Relaxed structures: R-3m RbHoO2(0001) on P63/mmc MoTe2(0001)

2 cells of RbHoO2(0001) on 2 of MoTe2(0001), with [11-20] along [11-20]; the film is strained by +2.9% and +2.9% in the plane and −1.7% along its normal. The learned potential PET-MAD placed the film on the substrate, for up to three pairs of terminations. DFT then relaxed up to 6 Å on each side of the interface, with the rest of the substrate held and the rest of the film rigid, and the same atoms of each slab alone.

The interface (6 Ho, 8 Mo, 12 O, 6 Rb and 16 Te atoms), relaxed in r2SCAN+rVV10:
48
Lattice="3.5458 0 0 0 6.1415 0 0 0 60.48" pbc="T T F"
Te 1.768 1.024 6.77
Te 3.541 4.094 6.77
Mo 3.539 2.048 8.559
Mo 1.766 5.119 8.559
Te 1.767 1.024 10.353
Te 3.54 4.094 10.353
Te 0 2.047 13.831
Te 1.773 5.118 13.831
Mo 1.773 1.024 15.626
Mo 0 4.094 15.626
Te 0 2.047 17.422
Te 1.773 5.118 17.422
Te 1.773 1.024 20.951
Te 0 4.094 20.951
Mo 0 2.047 22.746
Mo 1.773 5.118 22.746
Te 1.773 1.024 24.541
Te 0 4.094 24.541
Te 0.006 2.057 28.036
Te 1.779 5.129 28.045
Mo 1.779 1.044 29.84
Mo 0.006 4.094 29.84
Te 0.006 2.055 31.636
Te 1.779 5.13 31.619
Rb 0.01 4.144 35.036
O 1.781 3.07 36.882
O 0.008 5.998 36.997
Ho 0.007 1.943 37.92
Ho 1.781 5.048 38.057
O 1.781 0.983 39.082
O 0.008 3.983 39.143
Rb 1.78 2.991 41.176
Rb 0.007 6.062 41.176
O 0.006 1.967 43.258
O 1.779 5.038 43.258
Ho 1.779 0.944 44.359
Ho 0.006 4.015 44.359
O 1.78 2.991 45.46
O 0.007 6.062 45.46
Rb 0.007 1.968 47.542
Rb 1.78 5.039 47.542
O 1.776 0.9 49.631
O 0.002 4.04 49.58
Ho 1.777 2.972 50.676
Ho 0.002 6.076 50.818
O 0.005 2.018 51.779
O 1.778 4.956 51.893
Rb 0.005 3.866 53.709

The strained slab of R-3m RbHoO2(0001) alone (6 Ho, 12 O and 6 Rb atoms), relaxed in r2SCAN+rVV10:
24
Lattice="3.5458 0 0 0 6.1415 0 0 0 32" pbc="T T F"
Rb 0.003 4.144 6.739
O 1.776 3.073 8.481
O 0.003 5.998 8.607
Ho 0.003 1.939 9.561
Ho 1.776 5.05 9.7
O 1.776 0.984 10.703
O 0.003 3.977 10.762
Rb 1.777 2.988 12.818
Rb 0.004 6.058 12.818
O 0.004 1.964 14.9
O 1.776 5.034 14.9
Ho 1.776 0.94 16.001
Ho 0.004 4.011 16.001
O 1.777 2.987 17.102
O 0.004 6.058 17.102
Rb 0.004 1.964 19.184
Rb 1.777 5.035 19.184
O 0 4.037 21.222
O 1.773 0.897 21.274
Ho 1.774 2.969 22.319
Ho 3.545 6.072 22.46
O 0.003 2.015 23.421
O 1.775 4.952 23.536
Rb 0.003 3.863 25.352
